Relaxed crystal structures

NpZrCN (P4/nmm), relaxed in r2SCAN:
{"group": "P4/nmm", "origin": 2, "cell": {"a": 3.404, "c": 9.759}, "sites": [["Np", "2c", 0.25, 0.25, 0.1311], ["C", "2c", 0.25, 0.25, 0.3787], ["Zr", "2c", 0.25, 0.25, 0.616], ["N", "2c", 0.25, 0.25, 0.8616]]}

LuNpN2 (P4/nmm), relaxed in r2SCAN:
{"group": "P4/nmm", "origin": 2, "cell": {"a": 3.432, "c": 9.688}, "sites": [["Np", "2c", 0.25, 0.25, 0.1288], ["N", "2c", 0.25, 0.25, 0.3774], ["Lu", "2c", 0.25, 0.25, 0.6184], ["N", "2c", 0.25, 0.25, 0.8625]]}

YNpN2 (P4/nmm), relaxed in r2SCAN:
{"group": "P4/nmm", "origin": 2, "cell": {"a": 3.486, "c": 9.821}, "sites": [["Np", "2c", 0.25, 0.25, 0.127], ["N", "2c", 0.25, 0.25, 0.372], ["Y", "2c", 0.25, 0.25, 0.6216], ["N", "2c", 0.25, 0.25, 0.8697]]}

NpNH (P4/nmm), relaxed in r2SCAN:
{"group": "P4/nmm", "origin": 2, "cell": {"a": 3.892, "c": 5.306}, "sites": [["Np", "2c", 0.25, 0.25, 0.2126], ["N", "2a", 0.75, 0.25, 0], ["H", "2b", 0.75, 0.25, 0.5]]}

YNpCN (P4/nmm), relaxed in r2SCAN:
{"group": "P4/nmm", "origin": 2, "cell": {"a": 3.513, "c": 10.041}, "sites": [["Np", "2c", 0.25, 0.25, 0.1319], ["N", "2c", 0.25, 0.25, 0.3762], ["Y", "2c", 0.25, 0.25, 0.618], ["C", "2c", 0.25, 0.25, 0.8754]]}

YNp2CN2 (P4/nmm), relaxed in r2SCAN:
{"group": "P4/nmm", "origin": 2, "cell": {"a": 3.486, "c": 15.129}, "sites": [["Np", "2c", 0.25, 0.25, 0.0843], ["N", "2c", 0.25, 0.25, 0.2599], ["Y", "2c", 0.25, 0.25, 0.4206], ["N", "2c", 0.25, 0.25, 0.5824], ["Np", "2c", 0.25, 0.25, 0.744], ["C", "2c", 0.25, 0.25, 0.9017]]}

NpZrC2 (P4/nmm), relaxed in r2SCAN:
{"group": "P4/nmm", "origin": 2, "cell": {"a": 3.424, "c": 9.927}, "sites": [["Np", "2c", 0.25, 0.25, 0.1352], ["C", "2c", 0.25, 0.25, 0.3807], ["Zr", "2c", 0.25, 0.25, 0.614], ["C", "2c", 0.25, 0.25, 0.8588]]}

ThNpCN (P4/nmm), relaxed in r2SCAN:
{"group": "P4/nmm", "origin": 2, "cell": {"a": 3.619, "c": 10.39}, "sites": [["Np", "2c", 0.25, 0.25, 0.1222], ["N", "2c", 0.25, 0.25, 0.3753], ["Th", "2c", 0.25, 0.25, 0.6294], ["C", "2c", 0.25, 0.25, 0.8787]]}
